Relaxed structures from a DFT study of the reaction SiCl2(g) + Cl* → SiCl3* (insertion in a surface bond) at a surface Si atom on Cl-covered Si(001)-2×1, strained by +3.0% in its plane

They can include metastable forms and reference structures, such as a clean host or a free molecule. Learned potentials proposed many of the starting structures, and made any amorphous part.

A slab (Cl18H32Si113), relaxed in r2SCAN+rVV10 with the first 64 atoms held:
163
Lattice="15.836 0 0 0 15.836 0 0 0 27.5" pbc="T T F"
H 1.98 0.826 6
H 5.939 0.826 6
H 9.898 0.826 6
H 13.857 0.826 6
H 1.98 3.134 6
H 5.939 3.134 6
H 9.898 3.134 6
H 13.857 3.134 6
H 1.98 4.785 6
H 5.939 4.785 6
H 9.898 4.785 6
H 13.857 4.785 6
H 1.98 7.093 6
H 5.939 7.093 6
H 9.898 7.093 6
H 13.857 7.093 6
H 1.98 8.743 6
H 5.939 8.743 6
H 9.898 8.743 6
H 13.857 8.743 6
H 1.98 11.052 6
H 5.939 11.052 6
H 9.898 11.052 6
H 13.857 11.052 6
H 1.98 12.703 6
H 5.939 12.703 6
H 9.898 12.703 6
H 13.857 12.703 6
H 1.98 15.011 6
H 5.939 15.011 6
H 9.898 15.011 6
H 13.857 15.011 6
Si 1.98 1.98 6.942
Si 5.939 1.98 6.942
Si 9.898 1.98 6.942
Si 13.857 1.98 6.942
Si 1.98 5.939 6.942
Si 5.939 5.939 6.942
Si 9.898 5.939 6.942
Si 13.857 5.939 6.942
Si 1.98 9.898 6.942
Si 5.939 9.898 6.942
Si 9.898 9.898 6.942
Si 13.857 9.898 6.942
Si 1.98 13.857 6.942
Si 5.939 13.857 6.942
Si 9.898 13.857 6.942
Si 13.857 13.857 6.942
Si 0 1.98 8.273
Si 3.959 1.98 8.273
Si 7.918 1.98 8.273
Si 11.877 1.98 8.273
Si 0 5.939 8.273
Si 3.959 5.939 8.273
Si 7.918 5.939 8.273
Si 11.877 5.939 8.273
Si 0 9.898 8.273
Si 3.959 9.898 8.273
Si 7.918 9.898 8.273
Si 11.877 9.898 8.273
Si 0 13.857 8.273
Si 3.959 13.857 8.273
Si 7.918 13.857 8.273
Si 11.877 13.857 8.273
Si 3.991 0 9.601
Si 7.886 0 9.601
Si 11.909 0 9.601
Si 15.804 0 9.601
Si 3.99 3.959 9.6
Si 7.886 3.959 9.601
Si 11.909 3.959 9.601
Si 15.804 3.959 9.601
Si 3.99 7.918 9.6
Si 7.886 7.918 9.6
Si 11.91 7.918 9.6
Si 15.804 7.918 9.601
Si 3.99 11.877 9.6
Si 7.886 11.877 9.6
Si 11.91 11.877 9.6
Si 15.804 11.877 9.601
Si 1.979 0 10.839
Si 9.898 -0.001 10.839
Si 1.979 3.958 10.839
Si 9.898 3.958 10.838
Si 1.979 7.918 10.839
Si 9.898 7.918 10.836
Si 1.98 11.878 10.839
Si 9.898 11.88 10.836
Si 5.938 0 11.016
Si 13.856 0 11.017
Si 5.938 3.958 11.016
Si 13.856 3.959 11.018
Si 5.937 7.918 11.016
Si 13.857 7.918 11.018
Si 5.938 11.878 11.016
Si 13.857 11.877 11.017
Si 1.979 1.979 12.125
Si 9.898 1.979 12.125
Si 1.979 5.938 12.124
Si 9.899 5.938 12.122
Si 1.98 9.897 12.124
Si 9.899 9.9 12.118
Si 1.979 13.857 12.125
Si 9.898 13.857 12.126
Si 5.937 1.979 12.391
Si 13.857 1.98 12.392
Si 5.935 5.938 12.39
Si 13.857 5.938 12.394
Si 5.935 9.897 12.39
Si 13.858 9.897 12.392
Si 5.938 13.856 12.392
Si 13.857 13.856 12.392
Si 0.115 1.98 13.597
Si 3.844 1.979 13.597
Si 8.032 1.977 13.594
Si 11.762 1.979 13.597
Si 0.116 5.937 13.598
Si 3.842 5.939 13.598
Si 8.031 5.933 13.589
Si 11.761 5.936 13.599
Si 0.116 9.898 13.597
Si 3.843 9.897 13.598
Si 8.033 9.902 13.586
Si 11.761 9.9 13.594
Si 0.115 13.856 13.597
Si 3.844 13.857 13.596
Si 8.032 13.856 13.598
Si 11.763 13.856 13.598
Si 8.677 7.918 14.744
Si 0.759 0 14.769
Si 3.2 0 14.769
Si 8.676 -0.001 14.77
Si 11.118 0 14.77
Si 0.759 3.958 14.771
Si 3.202 3.958 14.772
Si 8.674 3.956 14.767
Si 11.116 3.957 14.773
Si 0.756 7.918 14.771
Si 3.199 7.917 14.774
Si 11.118 7.92 14.767
Si 0.76 11.877 14.77
Si 3.202 11.878 14.77
Si 8.677 11.876 14.771
Si 11.118 11.877 14.772
Cl 0.086 0 16.717
Cl 3.874 0 16.716
Cl 8.006 0.002 16.719
Cl 11.789 0.001 16.719
Cl 0.082 3.96 16.718
Cl 3.88 3.962 16.718
Cl 7.978 3.964 16.708
Cl 11.791 3.959 16.719
Cl 0.065 7.917 16.714
Cl 3.879 7.915 16.718
Cl 7.95 7.949 16.69
Cl 11.779 7.937 16.72
Cl 0.088 11.876 16.718
Cl 3.878 11.877 16.717
Cl 8.002 11.865 16.717
Cl 11.791 11.869 16.719
Si 9.332 6.476 19.158
Cl 7.369 6.104 19.783
Cl 9.663 8.369 19.978
